Relaxed structures from a DFT study of an adlayer of atomic Ta on N-terminated ε-TaN(10-11)

They can include metastable forms and reference structures, such as a clean host or a free molecule. Learned potentials proposed many of the starting structures, and made any amorphous part.

A slab (N48Ta64), relaxed in rev-vdW-DF2 with the first 56 atoms held:
112
Lattice="10.7408 0 0 0 10.4199 0 0 0 25" pbc="T T F"
N 3.712 1.023 6
N 9.083 3.628 6
N 3.712 6.233 6
N 9.083 8.838 6
Ta 5.541 0 6.553
Ta 0.17 2.605 6.553
Ta 5.541 5.21 6.553
Ta 0.17 7.815 6.553
Ta 2.224 0 6.961
N 7.594 0.559 6.961
Ta 7.594 2.605 6.961
N 2.224 3.164 6.961
Ta 2.224 5.21 6.961
N 7.594 5.769 6.961
Ta 7.594 7.815 6.961
N 2.224 8.374 6.961
Ta 9.648 0 7.369
Ta 4.277 2.605 7.369
Ta 9.648 5.21 7.369
Ta 4.277 7.815 7.369
N 0.735 1.023 7.922
N 6.106 3.628 7.922
N 0.735 6.233 7.922
N 6.106 8.838 7.922
N 5.292 1.023 8.447
N 10.662 3.628 8.447
N 5.292 6.233 8.447
N 10.662 8.838 8.447
Ta 7.12 0 9
Ta 1.75 2.605 9
Ta 7.12 5.21 9
Ta 1.75 7.815 9
Ta 3.803 0 9.408
N 9.174 0.559 9.408
Ta 9.174 2.605 9.408
N 3.803 3.164 9.408
Ta 3.803 5.21 9.408
N 9.174 5.769 9.408
Ta 9.174 7.815 9.408
N 3.803 8.374 9.408
Ta 0.486 0 9.816
Ta 5.857 2.605 9.816
Ta 0.486 5.21 9.816
Ta 5.857 7.815 9.816
N 2.315 1.023 10.369
N 7.685 3.628 10.369
N 2.315 6.233 10.369
N 7.685 8.838 10.369
N 6.872 1.023 10.894
N 1.501 3.628 10.894
N 6.872 6.233 10.894
N 1.501 8.838 10.894
Ta 8.7 0 11.447
Ta 3.33 2.605 11.447
Ta 8.7 5.21 11.447
Ta 3.33 7.815 11.447
N 0.027 0.556 11.846
N 5.386 3.183 11.845
N 0.026 5.766 11.846
N 5.386 8.393 11.845
Ta 5.376 0.012 11.889
Ta 0.024 2.598 11.852
Ta 5.376 5.222 11.889
Ta 0.024 7.808 11.852
Ta 7.441 2.596 12.247
Ta 7.441 7.806 12.247
Ta 2.072 5.205 12.293
Ta 2.072 10.415 12.293
N 9.266 3.617 12.755
N 9.266 8.827 12.755
N 3.886 1.028 12.857
N 3.886 6.238 12.858
N 8.447 0.99 13.287
N 8.447 6.2 13.287
N 3.074 3.63 13.367
N 3.074 8.84 13.367
Ta 4.932 2.6 13.905
Ta 10.269 5.156 13.882
Ta 4.932 7.81 13.905
Ta 10.269 10.366 13.882
Ta 6.958 0.027 14.344
N 1.553 0.544 14.336
N 7.011 3.166 14.263
Ta 6.958 5.237 14.344
N 1.553 5.754 14.336
N 7.011 8.376 14.263
Ta 1.585 2.592 14.367
Ta 1.585 7.802 14.367
Ta 9.128 2.543 14.621
Ta 9.129 7.753 14.621
Ta 3.579 5.204 14.84
Ta 3.579 10.414 14.84
N 5.413 1.119 15.369
N 5.413 6.329 15.369
N 0.049 3.654 15.469
N 0.049 8.864 15.469
Ta 0.782 0.431 16.346
Ta 6.928 2.712 16.31
Ta 0.781 5.641 16.346
Ta 6.928 7.921 16.31
Ta 8.578 0.342 16.671
Ta 4.092 2.61 16.658
Ta 8.578 5.552 16.672
Ta 4.092 7.82 16.658
Ta 1.575 3.055 17.101
Ta 5.652 5.187 17.071
Ta 1.575 8.265 17.101
Ta 5.652 10.397 17.071
Ta 9.599 2.974 17.259
Ta 9.599 8.184 17.259
Ta 3.08 0.083 17.766
Ta 3.08 5.293 17.766

A slab (N48Ta65), relaxed in rev-vdW-DF2 with the first 56 atoms held:
113
Lattice="10.7408 0 0 0 10.4199 0 0 0 25" pbc="T T F"
N 3.712 1.023 6
N 9.083 3.628 6
N 3.712 6.233 6
N 9.083 8.838 6
Ta 5.541 0 6.553
Ta 0.17 2.605 6.553
Ta 5.541 5.21 6.553
Ta 0.17 7.815 6.553
Ta 2.224 0 6.961
N 7.594 0.559 6.961
Ta 7.594 2.605 6.961
N 2.224 3.164 6.961
Ta 2.224 5.21 6.961
N 7.594 5.769 6.961
Ta 7.594 7.815 6.961
N 2.224 8.374 6.961
Ta 9.648 0 7.369
Ta 4.277 2.605 7.369
Ta 9.648 5.21 7.369
Ta 4.277 7.815 7.369
N 0.735 1.023 7.922
N 6.106 3.628 7.922
N 0.735 6.233 7.922
N 6.106 8.838 7.922
N 5.292 1.023 8.447
N 10.662 3.628 8.447
N 5.292 6.233 8.447
N 10.662 8.838 8.447
Ta 7.12 0 9
Ta 1.75 2.605 9
Ta 7.12 5.21 9
Ta 1.75 7.815 9
Ta 3.803 0 9.408
N 9.174 0.559 9.408
Ta 9.174 2.605 9.408
N 3.803 3.164 9.408
Ta 3.803 5.21 9.408
N 9.174 5.769 9.408
Ta 9.174 7.815 9.408
N 3.803 8.374 9.408
Ta 0.486 0 9.816
Ta 5.857 2.605 9.816
Ta 0.486 5.21 9.816
Ta 5.857 7.815 9.816
N 2.315 1.023 10.369
N 7.685 3.628 10.369
N 2.315 6.233 10.369
N 7.685 8.838 10.369
N 6.872 1.023 10.894
N 1.501 3.628 10.894
N 6.872 6.233 10.894
N 1.501 8.838 10.894
Ta 8.7 0 11.447
Ta 3.33 2.605 11.447
Ta 8.7 5.21 11.447
Ta 3.33 7.815 11.447
N 0.015 0.567 11.844
N 5.401 3.171 11.841
N 0.015 5.794 11.841
Ta 0.018 2.61 11.878
Ta 5.394 5.21 11.861
Ta 0.004 7.828 11.888
N 5.395 8.363 11.866
Ta 5.403 10.404 11.866
Ta 2.075 5.205 12.249
Ta 2.066 10.412 12.244
Ta 7.459 2.6 12.269
Ta 7.435 7.809 12.311
N 3.895 1.017 12.76
N 9.276 3.64 12.824
N 3.898 6.222 12.777
N 9.25 8.837 12.862
N 8.452 1.021 13.335
N 3.068 3.609 13.285
N 3.068 8.797 13.287
N 8.426 6.225 13.383
Ta 4.894 2.586 13.866
Ta 10.31 5.212 13.896
Ta 4.9 7.749 13.925
Ta 10.296 10.416 13.899
N 1.609 0.551 14.263
Ta 1.594 2.624 14.342
N 6.974 3.141 14.27
N 1.636 5.775 14.259
Ta 1.577 7.837 14.345
Ta 6.987 0.002 14.396
Ta 6.976 5.155 14.414
N 6.922 8.354 14.387
Ta 3.702 10.356 14.609
Ta 3.743 5.148 14.655
Ta 9.061 2.592 14.774
Ta 8.97 7.822 14.859
N 5.354 1.014 15.243
N 0.078 3.72 15.366
N 0.041 8.962 15.388
N 5.448 6.148 15.578
Ta 1.482 0.049 16.307
Ta 6.563 2.412 16.259
Ta 1.491 5.306 16.298
Ta 6.239 8.198 16.423
Ta 9.211 0.079 16.591
Ta 9.457 5.184 16.62
Ta 3.289 2.928 16.661
Ta 3.212 8.132 16.652
Ta 0.406 2.64 17.133
Ta 0.346 7.839 17.099
Ta 4.637 0.399 17.186
Ta 6.9 5.45 17.22
Ta 4.174 5.635 17.384
Ta 8.489 7.79 17.766
Ta 8.625 2.62 17.855
Ta 7.039 0.138 18.096
Ta 5.366 3.326 18.403

A slab (N48Ta65), relaxed in rev-vdW-DF2 with the first 56 atoms held:
113
Lattice="10.7408 0 0 0 10.4199 0 0 0 25" pbc="T T F"
N 3.712 1.023 6
N 9.083 3.628 6
N 3.712 6.233 6
N 9.083 8.838 6
Ta 5.541 0 6.553
Ta 0.17 2.605 6.553
Ta 5.541 5.21 6.553
Ta 0.17 7.815 6.553
Ta 2.224 0 6.961
N 7.594 0.559 6.961
Ta 7.594 2.605 6.961
N 2.224 3.164 6.961
Ta 2.224 5.21 6.961
N 7.594 5.769 6.961
Ta 7.594 7.815 6.961
N 2.224 8.374 6.961
Ta 9.648 0 7.369
Ta 4.277 2.605 7.369
Ta 9.648 5.21 7.369
Ta 4.277 7.815 7.369
N 0.735 1.023 7.922
N 6.106 3.628 7.922
N 0.735 6.233 7.922
N 6.106 8.838 7.922
N 5.292 1.023 8.447
N 10.662 3.628 8.447
N 5.292 6.233 8.447
N 10.662 8.838 8.447
Ta 7.12 0 9
Ta 1.75 2.605 9
Ta 7.12 5.21 9
Ta 1.75 7.815 9
Ta 3.803 0 9.408
N 9.174 0.559 9.408
Ta 9.174 2.605 9.408
N 3.803 3.164 9.408
Ta 3.803 5.21 9.408
N 9.174 5.769 9.408
Ta 9.174 7.815 9.408
N 3.803 8.374 9.408
Ta 0.486 0 9.816
Ta 5.857 2.605 9.816
Ta 0.486 5.21 9.816
Ta 5.857 7.815 9.816
N 2.315 1.023 10.369
N 7.685 3.628 10.369
N 2.315 6.233 10.369
N 7.685 8.838 10.369
N 6.872 1.023 10.894
N 1.501 3.628 10.894
N 6.872 6.233 10.894
N 1.501 8.838 10.894
Ta 8.7 0 11.447
Ta 3.33 2.605 11.447
Ta 8.7 5.21 11.447
Ta 3.33 7.815 11.447
N 5.39 3.169 11.822
Ta 5.382 5.213 11.843
N 0.023 5.78 11.847
N 5.385 8.379 11.824
Ta 5.384 0.001 11.85
N 0.022 0.563 11.855
Ta 0.022 2.6 11.883
Ta 0.012 7.818 11.882
Ta 7.452 2.616 12.263
Ta 2.084 5.192 12.271
Ta 7.437 7.824 12.271
Ta 2.081 10.402 12.288
N 3.895 1 12.809
N 9.27 3.633 12.832
N 3.893 6.212 12.804
N 9.254 8.842 12.839
N 8.466 1.045 13.326
N 8.457 6.255 13.325
N 3.072 8.818 13.348
N 3.071 3.601 13.35
Ta 4.917 2.596 13.831
Ta 4.899 7.794 13.847
Ta 10.28 5.198 13.899
Ta 10.278 10.395 13.918
Ta 6.987 0.008 14.277
N 1.626 0.486 14.323
N 6.946 3.197 14.269
Ta 6.971 5.232 14.272
N 1.622 5.721 14.272
N 6.923 8.386 14.298
Ta 1.587 2.558 14.374
Ta 1.573 7.774 14.359
Ta 8.935 2.621 14.801
Ta 3.765 5.158 14.754
Ta 8.915 7.821 14.804
Ta 3.8 10.385 14.783
N 5.528 1.163 15.197
N 5.48 6.361 15.243
N -0.001 3.671 15.346
N 10.705 8.863 15.364
Ta 6.144 3.169 16.266
Ta 1.373 5.11 16.296
Ta 6.05 8.378 16.298
Ta 1.366 10.266 16.322
Ta 9.162 5.128 16.629
Ta 9.068 10.344 16.614
Ta 3.109 7.766 16.733
Ta 3.122 2.395 16.86
Ta 6.232 0.531 17.043
Ta 0.137 2.401 17.044
Ta 6.452 5.723 17.018
Ta 0.134 7.617 17.043
Ta 8.287 2.478 17.698
Ta 3.837 4.937 17.707
Ta 8.301 7.735 17.711
Ta 3.706 10.154 17.719
Ta 1.684 3.816 18.669

A slab (N48Ta65), relaxed in rev-vdW-DF2 with the first 56 atoms held:
113
Lattice="10.7408 0 0 0 10.4199 0 0 0 25" pbc="T T F"
N 3.712 1.023 6
N 9.083 3.628 6
N 3.712 6.233 6
N 9.083 8.838 6
Ta 5.541 0 6.553
Ta 0.17 2.605 6.553
Ta 5.541 5.21 6.553
Ta 0.17 7.815 6.553
Ta 2.224 0 6.961
N 7.594 0.559 6.961
Ta 7.594 2.605 6.961
N 2.224 3.164 6.961
Ta 2.224 5.21 6.961
N 7.594 5.769 6.961
Ta 7.594 7.815 6.961
N 2.224 8.374 6.961
Ta 9.648 0 7.369
Ta 4.277 2.605 7.369
Ta 9.648 5.21 7.369
Ta 4.277 7.815 7.369
N 0.735 1.023 7.922
N 6.106 3.628 7.922
N 0.735 6.233 7.922
N 6.106 8.838 7.922
N 5.292 1.023 8.447
N 10.662 3.628 8.447
N 5.292 6.233 8.447
N 10.662 8.838 8.447
Ta 7.12 0 9
Ta 1.75 2.605 9
Ta 7.12 5.21 9
Ta 1.75 7.815 9
Ta 3.803 0 9.408
N 9.174 0.559 9.408
Ta 9.174 2.605 9.408
N 3.803 3.164 9.408
Ta 3.803 5.21 9.408
N 9.174 5.769 9.408
Ta 9.174 7.815 9.408
N 3.803 8.374 9.408
Ta 0.486 0 9.816
Ta 5.857 2.605 9.816
Ta 0.486 5.21 9.816
Ta 5.857 7.815 9.816
N 2.315 1.023 10.369
N 7.685 3.628 10.369
N 2.315 6.233 10.369
N 7.685 8.838 10.369
N 6.872 1.023 10.894
N 1.501 3.628 10.894
N 6.872 6.233 10.894
N 1.501 8.838 10.894
Ta 8.7 0 11.447
Ta 3.33 2.605 11.447
Ta 8.7 5.21 11.447
Ta 3.33 7.815 11.447
N 0.026 0.565 11.824
N 5.388 3.186 11.839
Ta 0.015 2.612 11.852
Ta 5.376 5.22 11.881
N 0.017 5.77 11.86
Ta 0.015 7.808 11.867
N 5.39 8.371 11.855
Ta 5.391 10.417 11.879
Ta 2.098 0.001 12.246
Ta 7.445 2.592 12.252
Ta 2.057 5.208 12.298
Ta 7.449 7.805 12.279
N 3.915 1.034 12.824
N 9.26 3.627 12.773
N 3.872 6.224 12.849
N 9.263 8.811 12.818
N 8.437 0.988 13.292
N 8.451 6.232 13.335
N 3.089 8.847 13.312
N 3.076 3.633 13.362
Ta 10.29 10.395 13.836
Ta 4.949 2.599 13.898
Ta 10.247 5.162 13.919
Ta 4.89 7.787 13.898
N 1.625 0.576 14.198
Ta 6.936 0.007 14.348
Ta 1.586 2.605 14.339
N 7.009 3.139 14.271
Ta 6.974 5.199 14.339
N 1.536 5.756 14.342
Ta 1.625 7.831 14.349
N 6.96 8.355 14.293
Ta 9.118 2.529 14.639
Ta 3.559 5.204 14.849
Ta 9.056 7.818 14.817
Ta 3.67 10.401 14.769
N 0.106 8.926 15.23
N 5.38 6.22 15.271
N 5.429 1.121 15.383
N 0.063 3.613 15.485
Ta 1.04 0.318 16.2
Ta 6.916 2.643 16.322
Ta 6.533 7.838 16.286
Ta 0.833 5.593 16.363
Ta 8.663 0.073 16.621
Ta 4.086 2.581 16.622
Ta 8.528 5.484 16.708
Ta 3.372 8.052 16.692
Ta 1.57 2.965 17.123
Ta 5.604 5.205 17.064
Ta 5.631 10.399 17.122
Ta 0.458 8.264 17.199
Ta 9.624 2.824 17.315
Ta 3.047 5.265 17.778
Ta 3.035 0.169 17.88
Ta 8.618 8.06 17.871
Ta 10.483 0.263 18.519

A slab (N48Ta65), relaxed in rev-vdW-DF2 with the first 56 atoms held:
113
Lattice="10.7408 0 0 0 10.4199 0 0 0 25" pbc="T T F"
N 3.712 1.023 6
N 9.083 3.628 6
N 3.712 6.233 6
N 9.083 8.838 6
Ta 5.541 0 6.553
Ta 0.17 2.605 6.553
Ta 5.541 5.21 6.553
Ta 0.17 7.815 6.553
Ta 2.224 0 6.961
N 7.594 0.559 6.961
Ta 7.594 2.605 6.961
N 2.224 3.164 6.961
Ta 2.224 5.21 6.961
N 7.594 5.769 6.961
Ta 7.594 7.815 6.961
N 2.224 8.374 6.961
Ta 9.648 0 7.369
Ta 4.277 2.605 7.369
Ta 9.648 5.21 7.369
Ta 4.277 7.815 7.369
N 0.735 1.023 7.922
N 6.106 3.628 7.922
N 0.735 6.233 7.922
N 6.106 8.838 7.922
N 5.292 1.023 8.447
N 10.662 3.628 8.447
N 5.292 6.233 8.447
N 10.662 8.838 8.447
Ta 7.12 0 9
Ta 1.75 2.605 9
Ta 7.12 5.21 9
Ta 1.75 7.815 9
Ta 3.803 0 9.408
N 9.174 0.559 9.408
Ta 9.174 2.605 9.408
N 3.803 3.164 9.408
Ta 3.803 5.21 9.408
N 9.174 5.769 9.408
Ta 9.174 7.815 9.408
N 3.803 8.374 9.408
Ta 0.486 0 9.816
Ta 5.857 2.605 9.816
Ta 0.486 5.21 9.816
Ta 5.857 7.815 9.816
N 2.315 1.023 10.369
N 7.685 3.628 10.369
N 2.315 6.233 10.369
N 7.685 8.838 10.369
N 6.872 1.023 10.894
N 1.501 3.628 10.894
N 6.872 6.233 10.894
N 1.501 8.838 10.894
Ta 8.7 0 11.447
Ta 3.33 2.605 11.447
Ta 8.7 5.21 11.447
Ta 3.33 7.815 11.447
Ta 5.388 0.016 11.845
N 5.4 3.158 11.845
Ta 5.383 5.206 11.837
N 5.394 8.391 11.808
N 0.021 0.578 11.852
Ta 0.023 2.616 11.916
N 0.009 5.764 11.884
Ta 0.007 7.811 11.87
Ta 2.069 5.182 12.249
Ta 7.453 7.826 12.249
Ta 7.466 2.615 12.304
Ta 2.074 10.404 12.264
N 3.893 1.005 12.802
N 3.883 6.216 12.755
N 9.271 8.855 12.818
N 9.28 3.639 12.887
N 8.447 6.251 13.334
N 3.051 8.793 13.292
N 8.471 1.051 13.383
N 3.075 3.573 13.368
Ta 4.898 7.82 13.793
Ta 4.936 2.595 13.869
Ta 10.314 10.41 13.915
Ta 10.282 5.206 13.998
N 1.613 5.727 14.201
N 6.916 8.44 14.211
Ta 6.943 0.051 14.328
N 1.642 0.449 14.307
N 6.966 3.205 14.325
Ta 6.924 5.276 14.306
Ta 1.562 7.772 14.321
Ta 1.635 2.502 14.453
Ta 3.754 5.183 14.656
Ta 3.79 10.314 14.669
Ta 8.924 7.841 14.756
Ta 8.995 2.648 14.882
N 5.382 6.392 15.197
N 10.726 8.87 15.341
N 5.43 1.216 15.406
N 0.142 3.64 15.512
Ta 1.478 5.307 16.233
Ta 6.214 8.221 16.209
Ta 6.188 3.204 16.316
Ta 1.529 10.054 16.351
Ta 9.242 10.251 16.581
Ta 3.648 1.528 16.795
Ta 8.029 5.586 16.788
Ta 2.981 7.596 16.766
Ta 10.692 7.439 16.946
Ta 6.511 0.4 17.116
Ta 0.414 2.045 17.062
Ta 5.328 5.833 17.171
Ta 3.505 3.967 17.357
Ta 10.103 4.342 17.506
Ta 8.407 2.274 17.794
Ta 8.252 8.065 17.897
Ta 4.195 9.51 17.852

A slab (N48Ta65), relaxed in rev-vdW-DF2 with the first 56 atoms held:
113
Lattice="10.7408 0 0 0 10.4199 0 0 0 25" pbc="T T F"
N 3.712 1.023 6
N 9.083 3.628 6
N 3.712 6.233 6
N 9.083 8.838 6
Ta 5.541 0 6.553
Ta 0.17 2.605 6.553
Ta 5.541 5.21 6.553
Ta 0.17 7.815 6.553
Ta 2.224 0 6.961
N 7.594 0.559 6.961
Ta 7.594 2.605 6.961
N 2.224 3.164 6.961
Ta 2.224 5.21 6.961
N 7.594 5.769 6.961
Ta 7.594 7.815 6.961
N 2.224 8.374 6.961
Ta 9.648 0 7.369
Ta 4.277 2.605 7.369
Ta 9.648 5.21 7.369
Ta 4.277 7.815 7.369
N 0.735 1.023 7.922
N 6.106 3.628 7.922
N 0.735 6.233 7.922
N 6.106 8.838 7.922
N 5.292 1.023 8.447
N 10.662 3.628 8.447
N 5.292 6.233 8.447
N 10.662 8.838 8.447
Ta 7.12 0 9
Ta 1.75 2.605 9
Ta 7.12 5.21 9
Ta 1.75 7.815 9
Ta 3.803 0 9.408
N 9.174 0.559 9.408
Ta 9.174 2.605 9.408
N 3.803 3.164 9.408
Ta 3.803 5.21 9.408
N 9.174 5.769 9.408
Ta 9.174 7.815 9.408
N 3.803 8.374 9.408
Ta 0.486 0 9.816
Ta 5.857 2.605 9.816
Ta 0.486 5.21 9.816
Ta 5.857 7.815 9.816
N 2.315 1.023 10.369
N 7.685 3.628 10.369
N 2.315 6.233 10.369
N 7.685 8.838 10.369
N 6.872 1.023 10.894
N 1.501 3.628 10.894
N 6.872 6.233 10.894
N 1.501 8.838 10.894
Ta 8.7 0 11.447
Ta 3.33 2.605 11.447
Ta 8.7 5.21 11.447
Ta 3.33 7.815 11.447
N 5.392 3.169 11.819
N 0.018 5.777 11.845
N 5.391 8.389 11.825
Ta 5.38 0.013 11.855
N 0.018 0.557 11.855
Ta 0.024 2.593 11.874
Ta 5.386 5.211 11.853
Ta 0.01 7.817 11.883
Ta 7.453 2.607 12.271
Ta 2.084 5.197 12.267
Ta 7.449 7.828 12.273
Ta 2.072 10.395 12.28
N 3.885 1.002 12.821
N 9.277 3.615 12.825
N 3.895 6.216 12.804
N 9.259 8.848 12.828
N 8.447 1.035 13.345
N 3.084 3.612 13.345
N 8.464 6.26 13.34
N 3.059 8.801 13.332
Ta 4.925 2.601 13.83
Ta 4.91 7.807 13.831
Ta 10.293 5.171 13.887
Ta 10.271 10.394 13.925
Ta 6.928 0.064 14.336
N 1.612 0.452 14.304
Ta 1.643 2.504 14.346
N 6.959 3.181 14.277
Ta 6.962 5.243 14.269
N 1.618 5.722 14.255
N 6.944 8.44 14.278
Ta 1.571 7.773 14.364
Ta 8.979 2.612 14.807
Ta 3.765 5.178 14.785
Ta 8.96 7.856 14.811
Ta 3.768 10.323 14.754
N 0.112 3.563 15.222
N 5.484 6.37 15.21
N 5.381 1.246 15.35
N 10.738 8.885 15.375
Ta 6.224 3.182 16.275
Ta 1.195 5.191 16.261
Ta 6.131 8.349 16.272
Ta 1.371 10.307 16.339
Ta 3.556 2.124 16.587
Ta 8.754 5.273 16.581
Ta 9.093 0.007 16.654
Ta 3.145 7.656 16.778
Ta 6.354 0.506 17.093
Ta 0.191 2.605 17.083
Ta 5.912 5.746 17.113
Ta 0.145 7.662 17.095
Ta 3.426 4.854 17.615
Ta 8.322 7.766 17.722
Ta 3.737 10.067 17.736
Ta 8.413 2.625 17.758
Ta 10.44 5.052 18.515

A slab (N48Ta65), relaxed in rev-vdW-DF2 with the first 56 atoms held:
113
Lattice="10.7408 0 0 0 10.4199 0 0 0 25" pbc="T T F"
N 3.712 1.023 6
N 9.083 3.628 6
N 3.712 6.233 6
N 9.083 8.838 6
Ta 5.541 0 6.553
Ta 0.17 2.605 6.553
Ta 5.541 5.21 6.553
Ta 0.17 7.815 6.553
Ta 2.224 0 6.961
N 7.594 0.559 6.961
Ta 7.594 2.605 6.961
N 2.224 3.164 6.961
Ta 2.224 5.21 6.961
N 7.594 5.769 6.961
Ta 7.594 7.815 6.961
N 2.224 8.374 6.961
Ta 9.648 0 7.369
Ta 4.277 2.605 7.369
Ta 9.648 5.21 7.369
Ta 4.277 7.815 7.369
N 0.735 1.023 7.922
N 6.106 3.628 7.922
N 0.735 6.233 7.922
N 6.106 8.838 7.922
N 5.292 1.023 8.447
N 10.662 3.628 8.447
N 5.292 6.233 8.447
N 10.662 8.838 8.447
Ta 7.12 0 9
Ta 1.75 2.605 9
Ta 7.12 5.21 9
Ta 1.75 7.815 9
Ta 3.803 0 9.408
N 9.174 0.559 9.408
Ta 9.174 2.605 9.408
N 3.803 3.164 9.408
Ta 3.803 5.21 9.408
N 9.174 5.769 9.408
Ta 9.174 7.815 9.408
N 3.803 8.374 9.408
Ta 0.486 0 9.816
Ta 5.857 2.605 9.816
Ta 0.486 5.21 9.816
Ta 5.857 7.815 9.816
N 2.315 1.023 10.369
N 7.685 3.628 10.369
N 2.315 6.233 10.369
N 7.685 8.838 10.369
N 6.872 1.023 10.894
N 1.501 3.628 10.894
N 6.872 6.233 10.894
N 1.501 8.838 10.894
Ta 8.7 0 11.447
Ta 3.33 2.605 11.447
Ta 8.7 5.21 11.447
Ta 3.33 7.815 11.447
Ta 5.381 0.013 11.847
N 5.391 3.16 11.846
Ta 5.389 5.205 11.846
N 5.391 8.386 11.819
N 0.026 0.571 11.851
Ta 0.028 2.608 11.895
N 0.023 5.78 11.857
Ta 0.022 7.822 11.895
Ta 7.454 7.82 12.243
Ta 7.452 2.612 12.276
Ta 2.064 5.193 12.272
Ta 2.071 10.399 12.276
N 3.886 1.01 12.799
N 9.281 3.631 12.847
N 3.89 6.222 12.761
N 9.269 8.855 12.825
N 8.454 1.045 13.336
N 8.448 6.239 13.337
N 3.055 3.578 13.357
N 3.053 8.767 13.361
Ta 4.936 7.804 13.816
Ta 10.292 0.012 13.905
Ta 4.91 2.611 13.884
Ta 10.306 5.195 13.921
N 6.944 8.439 14.183
Ta 6.94 0.071 14.324
N 1.618 0.488 14.309
N 6.968 3.179 14.281
Ta 6.958 5.229 14.325
N 1.622 5.765 14.306
Ta 1.538 7.825 14.417
Ta 1.618 2.55 14.455
Ta 3.761 5.186 14.632
Ta 8.929 7.829 14.742
Ta 3.768 10.342 14.656
Ta 9.002 2.606 14.794
N 5.463 6.387 15.341
N 10.687 8.93 15.348
N 5.415 1.193 15.392
N 0.066 3.718 15.406
Ta 6.266 8.33 16.175
Ta 6.308 3.087 16.292
Ta 1.375 5.366 16.365
Ta 1.415 10.212 16.359
Ta 9.176 5.029 16.645
Ta 9.197 10.363 16.628
Ta 3.745 1.462 16.882
Ta 0.292 2.422 17.03
Ta 4.079 6.576 17.023
Ta 10.549 7.593 16.992
Ta 6.565 0.432 17.12
Ta 6.619 5.652 17.102
Ta 3.548 3.936 17.177
Ta 4.06 9.324 17.643
Ta 8.439 2.496 17.806
Ta 8.162 7.873 17.855
Ta 2.021 7.826 18.049

A slab (N48Ta66), relaxed in rev-vdW-DF2 with the first 56 atoms held:
114
Lattice="10.7408 0 0 0 10.4199 0 0 0 25" pbc="T T F"
N 3.712 1.023 6
N 9.083 3.628 6
N 3.712 6.233 6
N 9.083 8.838 6
Ta 5.541 0 6.553
Ta 0.17 2.605 6.553
Ta 5.541 5.21 6.553
Ta 0.17 7.815 6.553
Ta 2.224 0 6.961
N 7.594 0.559 6.961
Ta 7.594 2.605 6.961
N 2.224 3.164 6.961
Ta 2.224 5.21 6.961
N 7.594 5.769 6.961
Ta 7.594 7.815 6.961
N 2.224 8.374 6.961
Ta 9.648 0 7.369
Ta 4.277 2.605 7.369
Ta 9.648 5.21 7.369
Ta 4.277 7.815 7.369
N 0.735 1.023 7.922
N 6.106 3.628 7.922
N 0.735 6.233 7.922
N 6.106 8.838 7.922
N 5.292 1.023 8.447
N 10.662 3.628 8.447
N 5.292 6.233 8.447
N 10.662 8.838 8.447
Ta 7.12 0 9
Ta 1.75 2.605 9
Ta 7.12 5.21 9
Ta 1.75 7.815 9
Ta 3.803 0 9.408
N 9.174 0.559 9.408
Ta 9.174 2.605 9.408
N 3.803 3.164 9.408
Ta 3.803 5.21 9.408
N 9.174 5.769 9.408
Ta 9.174 7.815 9.408
N 3.803 8.374 9.408
Ta 0.486 0 9.816
Ta 5.857 2.605 9.816
Ta 0.486 5.21 9.816
Ta 5.857 7.815 9.816
N 2.315 1.023 10.369
N 7.685 3.628 10.369
N 2.315 6.233 10.369
N 7.685 8.838 10.369
N 6.872 1.023 10.894
N 1.501 3.628 10.894
N 6.872 6.233 10.894
N 1.501 8.838 10.894
Ta 8.7 0 11.447
Ta 3.33 2.605 11.447
Ta 8.7 5.21 11.447
Ta 3.33 7.815 11.447
N 0.019 0.577 11.841
N 5.394 3.162 11.844
N 0.019 5.787 11.841
N 5.394 8.372 11.844
Ta 0.005 2.617 11.882
Ta 5.393 5.205 11.853
Ta 0.005 7.827 11.882
Ta 5.393 10.415 11.853
Ta 7.441 2.602 12.288
Ta 2.078 5.197 12.252
Ta 7.441 7.812 12.288
Ta 2.078 10.407 12.252
N 3.897 1.015 12.758
N 9.256 3.635 12.85
N 3.897 6.225 12.758
N 9.256 8.845 12.85
N 3.077 3.593 13.312
N 3.076 8.803 13.312
N 8.445 1.028 13.358
N 8.445 6.238 13.358
Ta 10.3 0.003 13.894
Ta 4.909 2.547 13.879
Ta 10.3 5.213 13.894
Ta 4.909 7.757 13.879
N 1.639 0.553 14.257
Ta 1.572 2.618 14.339
N 6.928 3.145 14.33
N 1.639 5.763 14.257
Ta 1.572 7.828 14.339
N 6.928 8.355 14.33
Ta 6.976 5.188 14.368
Ta 6.976 10.398 14.368
Ta 3.756 5.179 14.641
Ta 3.756 10.389 14.641
Ta 8.952 2.608 14.824
Ta 8.952 7.818 14.824
N 0.027 3.74 15.345
N 0.027 8.949 15.345
N 5.47 1.035 15.414
N 5.469 6.245 15.414
Ta 1.491 0.056 16.31
Ta 6.158 2.983 16.34
Ta 1.491 5.266 16.31
Ta 6.157 8.193 16.339
Ta 9.402 5.153 16.647
Ta 9.403 10.364 16.647
Ta 3.174 2.957 16.724
Ta 3.174 8.166 16.724
Ta 0.23 2.47 17.045
Ta 0.23 7.68 17.045
Ta 6.953 0.401 17.146
Ta 6.954 5.613 17.146
Ta 4.291 0.463 17.318
Ta 4.292 5.673 17.318
Ta 8.401 2.635 17.785
Ta 8.4 7.848 17.786
Ta 2.16 1.387 18.634
Ta 2.16 6.597 18.634
